Relaxed crystal structures

La(SeO3)F (P21/c), relaxed in r2SCAN:
{"group": "P2_1/c", "cell": {"a": 18.162, "b": 7.155, "c": 8.483, "beta": 96.87}, "sites": [["La", "4e", 0.046, 0.1736, 0.2004], ["La", "4e", 0.1535, 0.6689, 0.1188], ["La", "4e", 0.4506, 0.6804, 0.1865], ["Se", "4e", 0.196, 0.1744, 0.9765], ["Se", "4e", 0.3024, 0.5962, 0.9082], ["Se", "4e", 0.4004, 0.1792, 0.0212], ["O", "4e", 0.1358, 0.141, 0.4736], ["O", "4e", 0.1532, 0.0184, 0.0892], ["O", "4e", 0.1691, 0.1106, 0.7879], ["O", "4e", 0.2298, 0.7466, 0.8769], ["O", "4e", 0.3026, 0.5696, 0.1068], ["O", "4e", 0.3791, 0.735, 0.9124], ["O", "4e", 0.4225, 0.034, 0.1789], ["O", "4e", 0.4401, 0.0879, 0.8688], ["O", "4e", 0.4665, 0.1493, 0.5649], ["F", "4e", 0.0028, 0.648, 0.5818], ["F", "4e", 0.0361, 0.5051, 0.1506], ["F", "4e", 0.0848, 0.7101, 0.8465]]}

La2NSeF (P21/m), relaxed in r2SCAN:
{"group": "P2_1/m", "cell": {"a": 7.425, "b": 4.154, "c": 7.15, "beta": 89.96}, "sites": [["La", "2e", 0.0607, 0.25, 0.2943], ["La", "2e", 0.6114, 0.75, 0.2674], ["N", "2e", 0.1054, 0.25, 0.6226], ["F", "2e", 0.5492, 0.75, 0.6198], ["Se", "2e", 0.7443, 0.25, -0.0132]]}

Li2LaSiN3 (C2/m), relaxed in r2SCAN:
{"group": "C2/m", "cell": {"a": 7.397, "b": 9.311, "c": 5.845, "beta": 101.6}, "sites": [["La", "4g", 0, 0.216, 0], ["Si", "4i", 0.1408, 0, 0.6511], ["N", "8j", 0.2473, 0.1589, 0.7503], ["N", "4i", 0.9021, 0, 0.6705], ["Li", "8j", 0.2102, 0.3457, 0.5855]]}

Li2ScSiN3 (C2/m), relaxed in r2SCAN:
{"group": "C2/m", "cell": {"a": 5.881, "b": 9.249, "c": 5.249, "beta": 95.94}, "sites": [["Sc", "4g", 0, 0.1893, 0], ["Si", "4i", 0.1763, 0, 0.651], ["N", "8j", 0.2999, 0.1596, 0.761], ["N", "4i", 0.8825, 0, 0.7008], ["Li", "8j", 0.1521, 0.3417, 0.6386]]}

Rb2LiLaH6 (Fm-3m), relaxed in r2SCAN:
{"group": "Fm-3m", "cell": {"a": 9.012}, "sites": [["La", "4a", 0, 0, 0], ["Li", "4b", 0.5, 0.5, 0.5], ["Rb", "8c", 0.25, 0.25, 0.25], ["H", "24e", 0.26, 0, 0]]}

Cs4Na2La2H3F9 (Pm-3m), relaxed in r2SCAN:
{"group": "Pm-3m", "cell": {"a": 9.301}, "sites": [["La", "1a", 0, 0, 0], ["La", "3c", 0, 0.5, 0.5], ["Na", "1b", 0.5, 0.5, 0.5], ["Na", "3d", 0.5, 0, 0], ["Cs", "8g", 0.2533, 0.2533, 0.2533], ["H", "6e", 0.2506, 0, 0], ["F", "6f", 0.2505, 0.5, 0.5], ["F", "12h", 0.2507, 0.5, 0]]}

Cs2KLaF6 (P21/c), relaxed in r2SCAN:
{"group": "P2_1/n", "cell": {"a": 6.845, "b": 6.866, "c": 9.656, "beta": 90.15}, "sites": [["La", "2a", 0, 0, 0], ["K", "2d", 0, 0, 0.5], ["Cs", "4e", 0.5076, 0.9702, 0.2491], ["F", "4e", 0.0718, 0.0224, 0.235], ["F", "4e", 0.7327, 0.2029, 0.0357], ["F", "4e", 0.2013, 0.2671, 0.959]]}

Cs8K4La4H3F21 (P-1), relaxed in r2SCAN:
{"group": "P-1", "cell": {"a": 13.744, "b": 13.757, "c": 13.718, "alpha": 59.87, "beta": 59.99, "gamma": 89.94}, "sites": [["La", "1a", 0, 0, 0], ["La", "1b", 0, 0, 0.5], ["La", "1c", 0, 0.5, 0], ["La", "1d", 0.5, 0, 0], ["La", "1e", 0.5, 0.5, 0], ["La", "1f", 0.5, 0, 0.5], ["La", "1g", 0, 0.5, 0.5], ["La", "1h", 0.5, 0.5, 0.5], ["K", "2i", 0.2524, 0.2531, 0.4952], ["K", "2i", 0.2499, 0.7486, 0.5006], ["K", "2i", 0.253, 0.2517, 0.0001], ["K", "2i", 0.2506, 0.7481, 0.0007], ["Cs", "2i", 0.1334, 0.861, 0.2506], ["Cs", "2i", 0.6212, 0.8575, 0.2597], ["Cs", "2i", 0.1291, 0.3608, 0.2488], ["Cs", "2i", 0.6305, 0.3606, 0.2481], ["Cs", "2i", 0.8701, 0.1139, 0.2562], ["Cs", "2i", 0.3704, 0.108, 0.253], ["Cs", "2i", 0.8709, 0.6077, 0.2539], ["Cs", "2i", 0.3708, 0.6114, 0.2504], ["H", "2i", 0.9131, 0.8847, 0.2373], ["H", "2i", 0.8493, 0.0856, 0.0374], ["H", "2i", 0.1195, 0.1481, 0.9695], ["F", "2i", 0.4165, 0.8908, 0.2354], ["F", "2i", 0.9182, 0.3914, 0.2348], ["F", "2i", 0.4222, 0.3979, 0.2329], ["F", "2i", 0.3508, 0.0851, 0.0391], ["F", "2i", 0.8491, 0.5838, 0.0364], ["F", "2i", 0.3485, 0.5827, 0.0365], ["F", "2i", 0.6217, 0.1523, 0.9602], ["F", "2i", 0.1228, 0.6521, 0.9589], ["F", "2i", 0.6225, 0.6562, 0.9536], ["F", "2i", 0.0835, 0.1291, 0.2655], ["F", "2i", 0.5826, 0.1274, 0.2653], ["F", "2i", 0.0827, 0.629, 0.2656], ["F", "2i", 0.5805, 0.6303, 0.266], ["F", "2i", 0.1498, 0.1196, 0.4654], ["F", "2i", 0.6466, 0.1214, 0.4679], ["F", "2i", 0.1503, 0.618, 0.4666], ["F", "2i", 0.65, 0.617, 0.4673], ["F", "2i", 0.8778, 0.1129, 0.5381], ["F", "2i", 0.3783, 0.1131, 0.5362], ["F", "2i", 0.8779, 0.6111, 0.5439], ["F", "2i", 0.379, 0.6127, 0.5422]]}

Cs8Na4La4H8OF14 (Pmm2), relaxed in r2SCAN0:
{"group": "Pmm2", "cell": {"a": 9.317, "b": 9.344, "c": 9.316}, "sites": [["La", "1a", 0, 0, 0.0008], ["La", "1c", 0.5, 0, 0.5217], ["La", "1b", 0, 0.5, 0.5042], ["La", "1d", 0.5, 0.5, 0], ["Na", "1a", 0, 0, 0.4945], ["Na", "1c", 0.5, 0, 0.9705], ["Na", "1b", 0, 0.5, -0.0025], ["Na", "1d", 0.5, 0.5, 0.4959], ["Cs", "4i", 0.2433, 0.2626, 0.2511], ["Cs", "4i", 0.2519, 0.2533, 0.7475], ["H", "2e", 0.2542, 0, 0.0189], ["H", "2g", 0, 0.251, -0.0038], ["H", "2e", 0.2488, 0, 0.4727], ["H", "2h", 0.5, 0.2509, 0.4748], ["O", "1c", 0.5, 0, 0.734], ["F", "1a", 0, 0, 0.2429], ["F", "1a", 0, 0, 0.7555], ["F", "2f", 0.2484, 0.5, 0.5027], ["F", "2g", 0, 0.2524, 0.5019], ["F", "1b", 0, 0.5, 0.2533], ["F", "1b", 0, 0.5, 0.7508], ["F", "2f", 0.2512, 0.5, -0.0025], ["F", "2h", 0.5, 0.251, 0.0113], ["F", "1d", 0.5, 0.5, 0.2469], ["F", "1d", 0.5, 0.5, 0.7504]]}

Cs2RbLaF6 (P21/c), relaxed in r2SCAN:
{"group": "P2_1/n", "cell": {"a": 6.927, "b": 7.07, "c": 9.8, "beta": 90.37}, "sites": [["La", "2a", 0, 0, 0], ["Rb", "2d", 0, 0, 0.5], ["Cs", "4e", 0.5131, 0.9585, 0.2484], ["F", "4e", 0.0919, 0.0389, 0.2273], ["F", "4e", 0.7324, 0.1895, 0.0431], ["F", "4e", 0.1863, 0.2639, 0.9445]]}

Cs16Rb8La8H4OF42 (P1), relaxed in r2SCAN:
{"group": "P1", "cell": {"a": 13.939, "b": 14.1, "c": 13.935, "alpha": 59.42, "beta": 60.11, "gamma": 89.71}, "sites": [["La", "1a", 0.993, 0.991, 0.023], ["La", "1a", -0.0094, 0.0152, 0.5014], ["La", "1a", -0.0111, 0.5063, 0.0089], ["La", "1a", 0.4842, 0.0081, 0.0109], ["La", "1a", 0.491, 0.5086, 0.0024], ["La", "1a", 0.4978, 0.0089, 0.5012], ["La", "1a", -0.0052, 0.5019, 0.5065], ["La", "1a", 0.4872, 0.507, 0.507], ["Rb", "1a", 0.2535, 0.2622, 0.4951], ["Rb", "1a", 0.7469, 0.7561, 0.4969], ["Rb", "1a", 0.2478, 0.7567, 0.5039], ["Rb", "1a", 0.7367, 0.2613, 0.5057], ["Rb", "1a", 0.2495, 0.2635, 0.0004], ["Rb", "1a", 0.7251, 0.7483, 0.0145], ["Rb", "1a", 0.2451, 0.7687, -0.0046], ["Rb", "1a", 0.7431, 0.2583, 0.0004], ["Cs", "1a", 0.1123, 0.8548, 0.2786], ["Cs", "1a", 0.8495, 0.1291, 0.7745], ["Cs", "1a", 0.6284, 0.8673, 0.2498], ["Cs", "1a", 0.3756, 0.1611, 0.734], ["Cs", "1a", 0.1202, 0.3756, 0.2479], ["Cs", "1a", 0.8598, 0.6553, 0.7555], ["Cs", "1a", 0.6274, 0.3608, 0.248], ["Cs", "1a", 0.3574, 0.6535, 0.7616], ["Cs", "1a", 0.8654, 0.1082, 0.2534], ["Cs", "1a", 0.099, 0.8684, 0.7527], ["Cs", "1a", 0.3549, 0.1077, 0.27], ["Cs", "1a", 0.6354, 0.911, 0.7426], ["Cs", "1a", 0.8723, 0.6246, 0.2563], ["Cs", "1a", 0.1177, 0.4072, 0.7584], ["Cs", "1a", 0.3534, 0.6176, 0.2518], ["Cs", "1a", 0.631, 0.4047, 0.7476], ["O", "1a", 0.9316, 0.8762, 0.2191], ["H", "1a", 0.8527, 0.0903, 0.0285], ["H", "1a", 0.16, 0.957, 0.8852], ["H", "1a", 0.123, 0.1648, 0.9447], ["H", "1a", 0.8876, 0.8931, -0.0134], ["F", "1a", 0.4282, 0.9157, 0.2341], ["F", "1a", 0.557, 0.1019, 0.7819], ["F", "1a", 0.9147, 0.4159, 0.236], ["F", "1a", 0.0643, 0.6199, 0.7772], ["F", "1a", 0.4286, 0.4219, 0.2274], ["F", "1a", 0.5575, 0.595, 0.7769], ["F", "1a", 0.3303, 0.0793, 0.0743], ["F", "1a", 0.6306, 0.9242, 0.9681], ["F", "1a", 0.8407, 0.5886, 0.0341], ["F", "1a", 0.1448, 0.4344, 0.9644], ["F", "1a", 0.3392, 0.5873, 0.0402], ["F", "1a", 0.6462, 0.4348, 0.9601], ["F", "1a", 0.6195, 0.1656, 0.9419], ["F", "1a", 0.3524, 0.8535, 0.0723], ["F", "1a", 0.1091, 0.6589, 0.964], ["F", "1a", 0.876, 0.3504, 0.0513], ["F", "1a", 0.6136, 0.6708, 0.9386], ["F", "1a", 0.3621, 0.3444, 0.0763], ["F", "1a", 0.0672, 0.1498, 0.2729], ["F", "1a", 0.8899, 0.8793, 0.7355], ["F", "1a", 0.5669, 0.1326, 0.2724], ["F", "1a", 0.4336, 0.88, 0.7273], ["F", "1a", 0.0781, 0.6352, 0.275], ["F", "1a", 0.9232, 0.3602, 0.732], ["F", "1a", 0.545, 0.6441, 0.2845], ["F", "1a", 0.4335, 0.3735, 0.7288], ["F", "1a", 0.1352, 0.1108, 0.4916], ["F", "1a", 0.8505, 0.905, 0.5198], ["F", "1a", 0.6551, 0.1225, 0.4575], ["F", "1a", 0.34, 0.8914, 0.5495], ["F", "1a", 0.1418, 0.6143, 0.4781], ["F", "1a", 0.8418, 0.4065, 0.5285], ["F", "1a", 0.646, 0.6246, 0.4554], ["F", "1a", 0.3285, 0.3877, 0.558], ["F", "1a", 0.8738, 0.1241, 0.5511], ["F", "1a", 0.1064, 0.8974, 0.4759], ["F", "1a", 0.4055, 0.1439, 0.5171], ["F", "1a", 0.6188, 0.9049, 0.4453], ["F", "1a", 0.8767, 0.6092, 0.5612], ["F", "1a", 0.1174, 0.3981, 0.451], ["F", "1a", 0.3619, 0.6027, 0.5776], ["F", "1a", 0.6023, 0.3996, 0.4491]]}

K10NaLa9H2O18 (C2/m), relaxed in r2SCAN:
{"group": "C2/m", "cell": {"a": 16.424, "b": 18.567, "c": 12.872, "beta": 130.72}, "sites": [["La", "2a", 0, 0, 0], ["La", "4g", 0, 0.398, 0], ["La", "8j", -0.0081, 0.1033, 0.2488], ["La", "8j", 0.0004, 0.299, 0.2443], ["La", "4i", 0.4982, 0, 0.2473], ["La", "2c", 0, 0, 0.5], ["La", "4h", 0, 0.2027, 0.5], ["La", "4h", 0, 0.3999, 0.5], ["Na", "4g", 0, 0.2147, 0], ["K", "4i", 0.2593, 0, 0.3927], ["K", "8j", 0.2501, 0.2043, 0.3754], ["K", "8j", 0.2492, 0.401, 0.3749], ["K", "4i", 0.2556, 0, 0.8751], ["K", "8j", 0.2568, 0.2053, 0.8759], ["K", "8j", 0.2473, 0.3956, 0.8776], ["H", "8j", 0.1127, 0.0941, 0.1767], ["O", "4i", 0.091, 0, 0.9236], ["O", "8j", 0.0988, 0.1968, 0.9068], ["O", "8j", 0.0996, 0.3996, 0.9162], ["O", "8j", 0.1022, 0.3068, 0.1755], ["O", "4i", 0.5957, 0, 0.1644], ["O", "4i", 0.0918, 0, 0.4084], ["O", "8j", 0.0962, 0.1973, 0.4122], ["O", "8j", 0.096, 0.4004, 0.4135], ["O", "8j", 0.0974, 0.0992, 0.6657], ["O", "8j", 0.0972, 0.2991, 0.6614], ["O", "4i", 0.5987, 0, 0.6648]]}

K11La9H2O18 (C2/m), relaxed in r2SCAN:
{"group": "C2/m", "cell": {"a": 16.51, "b": 18.611, "c": 12.967, "beta": 130.96}, "sites": [["La", "2a", 0, 0, 0], ["La", "4g", 0, 0.3982, 0], ["La", "8j", -0.0086, 0.1031, 0.2515], ["La", "8j", -0.0006, 0.2999, 0.2454], ["La", "4i", 0.4988, 0, 0.2473], ["La", "2c", 0, 0, 0.5], ["La", "4h", 0, 0.2033, 0.5], ["La", "4h", 0, 0.4005, 0.5], ["K", "4g", 0, 0.2038, 0], ["K", "4i", 0.2597, 0, 0.3932], ["K", "8j", 0.2514, 0.2047, 0.3786], ["K", "8j", 0.2493, 0.4016, 0.3755], ["K", "4i", 0.2566, 0, 0.8743], ["K", "8j", 0.2561, 0.2047, 0.8747], ["K", "8j", 0.2456, 0.3967, 0.8781], ["H", "8j", 0.1156, 0.0912, 0.1816], ["O", "4i", 0.0895, 0, 0.9231], ["O", "8j", 0.1033, 0.1966, 0.9008], ["O", "8j", 0.0995, 0.4, 0.9165], ["O", "8j", 0.1029, 0.3097, 0.1811], ["O", "4i", 0.5949, 0, 0.1634], ["O", "4i", 0.0911, 0, 0.4096], ["O", "8j", 0.0957, 0.1976, 0.4126], ["O", "8j", 0.0951, 0.4007, 0.4135], ["O", "8j", 0.0973, 0.0992, 0.6645], ["O", "8j", 0.0975, 0.2997, 0.6601], ["O", "4i", 0.5981, 0, 0.6658]]}

K5La4HO8 (P-1), relaxed in r2SCAN:
{"group": "P-1", "cell": {"a": 6.453, "b": 14.546, "c": 14.693, "alpha": 94.73, "beta": 98.39, "gamma": 94.35}, "sites": [["La", "1a", 0, 0, 0], ["La", "2i", -0.0051, 0.2325, 0.8897], ["La", "2i", 0.4953, 0.3321, 0.8324], ["La", "2i", -0.0015, 0.4465, 0.7758], ["La", "2i", 0.4987, 0.5553, 0.7216], ["La", "2i", -0.0015, 0.6665, 0.6653], ["La", "2i", 0.5008, 0.7785, 0.6124], ["La", "2i", 0.0005, 0.8896, 0.5565], ["La", "1f", 0.5, 0, 0.5], ["K", "2i", 0.506, 0.1189, 0.9445], ["K", "2i", 0.2519, 0.4496, 0.0267], ["K", "2i", 0.7419, 0.3343, 0.0827], ["K", "2i", 0.2541, 0.2317, 0.1362], ["K", "2i", 0.7612, 0.1194, 0.1956], ["K", "2i", 0.2681, -0.0081, 0.258], ["K", "2i", 0.7426, 0.8841, 0.3088], ["K", "2i", 0.2456, 0.7733, 0.3631], ["K", "2i", 0.7477, 0.6663, 0.4172], ["K", "2i", 0.2512, 0.5553, 0.4729], ["H", "2i", 0.3537, 0.0517, 0.0937], ["H", "2i", 0.8903, 0.9454, 0.1454], ["O", "2i", 0.9117, 0.1455, 0.0223], ["O", "2i", 0.3478, 0.2819, 0.9611], ["O", "2i", 0.8654, 0.3771, 0.9098], ["O", "2i", 0.3609, 0.4908, 0.8495], ["O", "2i", 0.8667, 0.5984, 0.7961], ["O", "2i", 0.3626, 0.711, 0.742], ["O", "2i", 0.8663, 0.8208, 0.6861], ["O", "2i", 0.3653, 0.9333, 0.6315], ["O", "2i", 0.8654, 0.043, 0.5744], ["O", "2i", 0.3483, 0.8093, 0.1975], ["O", "2i", 0.8678, 0.7096, 0.2429], ["O", "2i", 0.3654, 0.594, 0.2996], ["O", "2i", 0.8678, 0.4871, 0.3542], ["O", "2i", 0.3669, 0.374, 0.4091], ["O", "2i", 0.8651, 0.2641, 0.4627], ["O", "2i", 0.3647, 0.1529, 0.5182]]}

K7La5H2O10 (C2/m), relaxed in r2SCAN:
{"group": "C2/m", "cell": {"a": 6.467, "b": 11.19, "c": 25.116, "beta": 94.47}, "sites": [["La", "2a", 0, 0, 0], ["La", "4i", 0.7589, 0, 0.2537], ["La", "8j", 0.7579, 0.3336, 0.2519], ["La", "2d", 0, 0.5, 0.5], ["La", "4h", 0, 0.1666, 0.5], ["K", "4g", 0, 0.3417, 0], ["K", "4i", 0.4116, 0, 0.1279], ["K", "8j", 0.3781, 0.3379, 0.1288], ["K", "4i", 0.1304, 0, 0.3763], ["K", "8j", 0.1283, 0.3326, 0.3762], ["H", "8j", 0.1831, 0.1548, 0.0615], ["O", "4i", 0.7444, 0, 0.0544], ["O", "4i", 0.0764, 0, 0.2051], ["O", "8j", 0.0771, 0.3344, 0.2046], ["O", "4i", 0.4386, 0, 0.3002], ["O", "8j", 0.4396, 0.3329, 0.3002], ["O", "4i", 0.8189, 0, 0.4522], ["O", "8j", 0.8188, 0.3333, 0.4523]]}

K7La5H2O10 (C2/m), relaxed in HSEsol:
{"group": "C2/m", "cell": {"a": 6.406, "b": 11.082, "c": 24.879, "beta": 94.5}, "sites": [["La", "2a", 0, 0, 0], ["La", "4i", 0.7586, 0, 0.2538], ["La", "8j", 0.7575, 0.3336, 0.2518], ["La", "2d", 0, 0.5, 0.5], ["La", "4h", 0, 0.1666, 0.5], ["K", "4g", 0, 0.3425, 0], ["K", "4i", 0.4118, 0, 0.128], ["K", "8j", 0.3774, 0.3383, 0.1287], ["K", "4i", 0.1304, 0, 0.3763], ["K", "8j", 0.1282, 0.3326, 0.3762], ["H", "8j", 0.1825, 0.1543, 0.0614], ["O", "4i", 0.7441, 0, 0.0546], ["O", "4i", 0.0757, 0, 0.2054], ["O", "8j", 0.0769, 0.3345, 0.2047], ["O", "4i", 0.4381, 0, 0.3], ["O", "8j", 0.4395, 0.3328, 0.3], ["O", "4i", 0.8188, 0, 0.4524], ["O", "8j", 0.8188, 0.3333, 0.4525]]}

K7La5H2O10 (P-3m1), relaxed in r2SCAN:
{"group": "P-3m1", "cell": {"a": 3.728, "c": 37.785}, "sites": [["K", "1a", 0, 0, 0], ["H", "2d", "1/3", "2/3", 0.0448], ["K", "2d", "2/3", "1/3", 0.0894], ["O", "2c", 0, 0, 0.1399], ["La", "2d", "1/3", "2/3", 0.1716], ["O", "2d", "2/3", "1/3", 0.2033], ["K", "2c", 0, 0, 0.2537], ["O", "2d", "1/3", "2/3", 0.3041], ["La", "2d", "2/3", "1/3", 0.3358], ["O", "2c", 0, 0, 0.3675], ["K", "2d", "1/3", "2/3", 0.4179], ["O", "2d", "2/3", "1/3", 0.4683], ["La", "1b", 0, 0, 0.5]]}

K7La5H2O10 (R-3m), relaxed in r2SCAN:
{"group": "R-3m", "cell": {"a": 3.725, "c": 113.837}, "sites": [["K", "3a", 0, 0, 0], ["H", "6c", 0, 0, 0.6818], ["K", "6c", 0, 0, 0.0303], ["O", "6c", 0, 0, 0.3804], ["La", "6c", 0, 0, 0.7243], ["O", "6c", 0, 0, 0.0681], ["K", "6c", 0, 0, 0.4182], ["O", "6c", 0, 0, 0.7683], ["La", "6c", 0, 0, 0.1121], ["O", "6c", 0, 0, 0.456], ["K", "6c", 0, 0, 0.8061], ["O", "6c", 0, 0, 0.1561], ["La", "3b", 0, 0, 0.5]]}
